Relaxed crystal structures

KAsTeO6 (P312), relaxed in r2SCANh:
{"group": "P312", "cell": {"a": 4.993, "c": 6.04}, "sites": [["K", "1a", 0, 0, 0], ["As", "1d", "1/3", "2/3", 0.5], ["Te", "1f", "2/3", "1/3", 0.5], ["O", "6l", 0.0131, 0.3879, 0.6746]]}

BaGeTeO6 (P312), relaxed in r2SCANh:
{"group": "P312", "cell": {"a": 5.09, "c": 5.84}, "sites": [["Ba", "1a", 0, 0, 0], ["Ge", "1d", "1/3", "2/3", 0.5], ["Te", "1f", "2/3", "1/3", 0.5], ["O", "6l", 0.0035, 0.3882, 0.6846]]}

LaGaTeO6 (P312), relaxed in r2SCANh:
{"group": "P312", "cell": {"a": 5.138, "c": 5.228}, "sites": [["La", "1a", 0, 0, 0], ["Ga", "1d", "1/3", "2/3", 0.5], ["Te", "1f", "2/3", "1/3", 0.5], ["O", "6l", -0.0089, 0.3687, 0.7071]]}

LuGaTeO6 (P312), relaxed in r2SCANh:
{"group": "P312", "cell": {"a": 5.067, "c": 4.777}, "sites": [["Lu", "1a", 0, 0, 0], ["Ga", "1d", "1/3", "2/3", 0.5], ["Te", "1f", "2/3", "1/3", 0.5], ["O", "6l", -0.0088, 0.3545, 0.7224]]}

ZnHfTeO6 (P312), relaxed in r2SCANh:
{"group": "P312", "cell": {"a": 5.079, "c": 4.554}, "sites": [["Hf", "1a", 0, 0, 0], ["Zn", "1d", "1/3", "2/3", 0.5], ["Te", "1f", "2/3", "1/3", 0.5], ["O", "6l", -0.0244, 0.3265, 0.7357]]}

ZnHfTeO6 (P-31c), relaxed in r2SCANh:
{"group": "P-31c", "cell": {"a": 5.092, "c": 9.061}, "sites": [["Hf", "2b", 0, 0, 0], ["Zn", "2c", "1/3", "2/3", 0.25], ["Te", "2d", "2/3", "1/3", 0.25], ["O", "12i", -0.0261, 0.3263, 0.3687]]}

CdHfTeO6 (P-31c), relaxed in r2SCANh:
{"group": "P-31c", "cell": {"a": 5.304, "c": 8.941}, "sites": [["Hf", "2b", 0, 0, 0], ["Cd", "2c", "1/3", "2/3", 0.25], ["Te", "2d", "2/3", "1/3", 0.25], ["O", "12i", -0.0515, 0.3046, 0.3728]]}

KTaTeO6 (Imma), relaxed in r2SCANh:
{"group": "Imma", "cell": {"a": 7.291, "b": 7.177, "c": 10.235}, "sites": [["K", "4e", 0, 0.25, 0.6214], ["Te", "4a", 0, 0, 0], ["Ta", "4c", 0.25, 0.25, 0.25], ["O", "4e", 0, 0.25, 0.9299], ["O", "4e", 0, 0.25, 0.3159], ["O", "16j", 0.1867, 0.0539, 0.1222]]}

KTaTeO6 (P-4m2), no spin, relaxed in r2SCANh:
{"group": "P-4m2", "cell": {"a": 7.232, "c": 10.256}, "sites": [["K", "1d", 0, 0, 0.5], ["K", "1b", 0.5, 0.5, 0], ["K", "2g", 0, 0.5, 0.2638], ["Te", "4j", 0.2503, 0, 0.1243], ["Ta", "4k", 0.2524, 0.5, 0.6244], ["O", "2e", 0, 0, 0.1902], ["O", "4h", 0.1929, 0.1929, 0], ["O", "2f", 0.5, 0.5, 0.6967], ["O", "4i", 0.3077, 0.3077, 0.5], ["O", "2g", 0, 0.5, 0.9523], ["O", "2g", 0, 0.5, 0.5674], ["O", "8l", 0.3036, 0.1903, 0.2403]]}

LuTaO3(TeO3) (Pna21), relaxed in r2SCANh:
{"group": "Pna2_1", "cell": {"a": 11.759, "b": 5.363, "c": 7.622}, "sites": [["Lu", "4a", 0.0517, 0.5422, 0.25], ["Ta", "4a", 0.1458, 0.0568, 0.9922], ["Te", "4a", 0.1282, 0.0525, 0.5106], ["O", "4a", 0.9713, 0.2339, 0.0363], ["O", "4a", 0.9909, 0.2315, 0.4378], ["O", "4a", 0.1765, 0.369, 0.0758], ["O", "4a", 0.211, 0.4572, 0.418], ["O", "4a", 0.1392, 0.8924, 0.2101], ["O", "4a", 0.0993, 0.1831, 0.7439]]}

ZnHfTeO6 (P321), relaxed in r2SCANh:
{"group": "P321", "cell": {"a": 8.674, "c": 4.755}, "sites": [["Hf", "3e", 0.3684, 0, 0], ["Zn", "3f", 0.7123, 0, 0.5], ["Te", "1a", 0, 0, 0], ["Te", "2d", "1/3", "2/3", 0.4983], ["O", "6g", 0.0923, 0.2131, 0.7823], ["O", "6g", 0.4254, 0.551, 0.7291], ["O", "6g", 0.2346, 0.7784, 0.2746]]}

CdHfTeO6 (P321), relaxed in r2SCANh:
{"group": "P321", "cell": {"a": 8.924, "c": 4.853}, "sites": [["Hf", "3e", 0.3669, 0, 0], ["Cd", "3f", 0.7095, 0, 0.5], ["Te", "1a", 0, 0, 0], ["Te", "2d", "1/3", "2/3", 0.4993], ["O", "6g", 0.0802, 0.2075, 0.7894], ["O", "6g", 0.4312, 0.5622, 0.7315], ["O", "6g", 0.2511, 0.7853, 0.2718]]}

ZnHfTeO6 (P42nm), relaxed in r2SCANh:
{"group": "P4_2nm", "cell": {"a": 4.73, "c": 9.306}, "sites": [["Te", "2a", 0, 0, 0], ["Zn", "2a", 0, 0, 0.3333], ["Hf", "2a", 0, 0, 0.6616], ["O", "4c", 0.2867, 0.2867, 1.0038], ["O", "4c", 0.3122, 0.3122, 0.3441], ["O", "4c", 0.3096, 0.3096, 0.653]]}

LuInTeO6 (P321), relaxed in r2SCANh:
{"group": "P321", "cell": {"a": 8.902, "c": 4.979}, "sites": [["Lu", "3e", 0.3764, 0, 0], ["In", "3f", 0.7102, 0, 0.5], ["Te", "1a", 0, 0, 0], ["Te", "2d", "1/3", "2/3", 0.5009], ["O", "6g", 0.0881, 0.2051, 0.7857], ["O", "6g", 0.4104, 0.5414, 0.7187], ["O", "6g", 0.2359, 0.7748, 0.2828]]}

ZnHfTeO6 (P321), relaxed in r2SCANh:
{"group": "P321", "cell": {"a": 8.783, "c": 4.743}, "sites": [["Zn", "3e", 0.374, 0, 0], ["Hf", "3f", 0.7027, 0, 0.5], ["Te", "1a", 0, 0, 0], ["Te", "2d", "1/3", "2/3", 0.5122], ["O", "6g", 0.0931, 0.2068, 0.7774], ["O", "6g", 0.4171, 0.5403, 0.731], ["O", "6g", 0.2317, 0.7754, 0.2862]]}

ZnHfTeO6 (R3), relaxed in r2SCANh:
{"group": "R3", "cell": {"a": 5.186, "c": 13.984}, "sites": [["Te", "3a", 0, 0, 0], ["Hf", "3a", 0, 0, 0.5006], ["Zn", "3a", 0, 0, 0.2911], ["O", "9b", 0.0658, 0.3331, 0.0725], ["O", "9b", -0.0241, -0.3123, -0.0831]]}
